Relaxed structures: Pt(111) on ZrO2(111) (baddeleyite structure)

The metal film is strained to fit the substrate, and the learned potential PET-MAD placed it. DFT then relaxed the substrate's upper half and the film's two nearest planes, with the rest of the film rigid.

The substrate's slab alone (48 O and 24 Zr atoms), relaxed in r2SCAN+rVV10:
72
Lattice="-3.1438 6.7435 0 -11.5124 -6.7435 0 0 0 27.5737" pbc="T T F"
O -8.192 -3.177 5.5
O -4.007 3.567 5.5
O -12.588 -3.841 5.769
O -10.505 -1.284 5.839
O -3.177 -1.284 5.839
O -8.403 2.902 5.769
O -14.014 -0.474 6.024
O -6.686 -0.474 6.024
Zr -8.525 -1.471 6.437
Zr -4.341 5.273 6.437
Zr -12.264 -1.862 6.503
Zr -4.935 -1.862 6.503
Zr -10.31 2.312 6.693
Zr -2.982 2.312 6.693
Zr -11.151 -5.145 6.773
Zr -6.967 1.599 6.773
O -8.873 0.697 7.093
O -1.545 0.697 7.093
O -9.082 -5.169 7.156
O -4.898 1.574 7.156
O -6.886 -2.627 7.619
O -2.702 4.117 7.619
O -11.204 -3.272 7.751
O -7.02 3.471 7.751
O -12.047 -0.917 8.326
O -4.719 -0.917 8.326
O -9.062 -1.569 8.499
O -4.878 5.175 8.499
O -11.082 -5.798 8.73
O -6.898 0.945 8.73
O -10.292 1.859 8.908
O -2.964 1.859 8.908
Zr -12.204 0.881 9.282
Zr -4.876 0.882 9.282
Zr -8.779 0.402 9.359
Zr -1.451 0.402 9.359
Zr -10.941 -2.299 9.516
Zr -6.757 4.445 9.516
Zr -7.513 -2.782 9.652
Zr -3.329 3.961 9.652
O -9.37 -3.768 9.977
O -5.186 2.976 9.977
O -12.811 -2.851 10.163
O -5.483 -2.851 10.163
O -10.656 -0.333 10.381
O -3.328 -0.333 10.381
O -7.67 -0.973 10.563
O -3.486 5.771 10.563
O -8.515 1.372 11.14
O -1.187 1.372 11.14
O -12.831 0.727 11.265
O -5.502 0.728 11.265
O -7.478 -3.457 11.754
O -10.826 -2.605 11.779
O -3.294 3.286 11.754
O -6.642 4.139 11.779
Zr -12.73 -3.5 12.12
Zr -8.546 3.243 12.12
Zr -9.394 -4.217 12.192
Zr -5.21 2.526 12.192
Zr -11.18 -0.433 12.443
Zr -3.852 -0.433 12.443
Zr -7.449 -0.033 12.382
Zr -0.121 -0.033 12.382
O -13.011 -1.43 12.862
O -5.683 -1.43 12.862
O -9.203 -0.622 13.049
O -1.875 -0.622 13.049
O -11.301 -4.8 13.122
O -7.117 1.943 13.122
O -11.51 1.273 13.381
O -4.182 1.273 13.381

The strained film alone (60 Pt atoms), relaxed in r2SCAN+rVV10:
60
Lattice="-3.1438 6.7435 0 -11.5124 -6.7435 0 0 0 27.5737" pbc="T T F"
Pt -10.642 -4.068 15.655
Pt -13.225 -2.719 15.655
Pt -8.339 -2.719 15.655
Pt -10.922 -1.37 15.655
Pt -6.037 -1.37 15.655
Pt -13.505 -0.022 15.655
Pt -8.62 -0.022 15.655
Pt -3.734 -0.022 15.655
Pt -11.203 1.327 15.655
Pt -6.317 1.327 15.655
Pt -1.432 1.327 15.655
Pt -8.9 2.676 15.655
Pt -4.015 2.676 15.655
Pt -6.598 4.024 15.655
Pt -4.295 5.373 15.655
Pt -9.653 -5.353 17.923
Pt -12.236 -4.004 17.923
Pt -7.351 -4.004 17.923
Pt -9.934 -2.656 17.923
Pt -5.048 -2.656 17.923
Pt -12.517 -1.307 17.923
Pt -7.631 -1.307 17.923
Pt -2.746 -1.307 17.923
Pt -10.214 0.042 17.923
Pt -5.329 0.042 17.923
Pt -0.443 0.042 17.923
Pt -7.912 1.39 17.923
Pt -3.026 1.39 17.923
Pt -5.609 2.739 17.923
Pt -3.307 4.088 17.923
Pt -11.245 -5.306 20.167
Pt -8.943 -3.958 20.167
Pt -11.526 -2.609 20.167
Pt -6.64 -2.609 20.167
Pt -9.223 -1.26 20.167
Pt -4.338 -1.26 20.167
Pt -11.806 0.088 20.167
Pt -6.921 0.088 20.167
Pt -2.035 0.088 20.167
Pt -9.504 1.437 20.167
Pt -4.618 1.437 20.167
Pt -7.201 2.786 20.167
Pt -2.316 2.786 20.167
Pt -4.899 4.135 20.167
Pt -2.596 5.483 20.167
Pt -10.572 -3.958 22.434
Pt -13.154 -2.609 22.434
Pt -8.269 -2.609 22.434
Pt -10.852 -1.26 22.434
Pt -5.967 -1.26 22.434
Pt -13.435 0.088 22.434
Pt -8.55 0.088 22.434
Pt -3.664 0.088 22.434
Pt -11.132 1.437 22.434
Pt -6.247 1.437 22.434
Pt -1.361 1.437 22.434
Pt -8.83 2.786 22.434
Pt -3.945 2.786 22.434
Pt -6.527 4.135 22.434
Pt -4.225 5.483 22.434
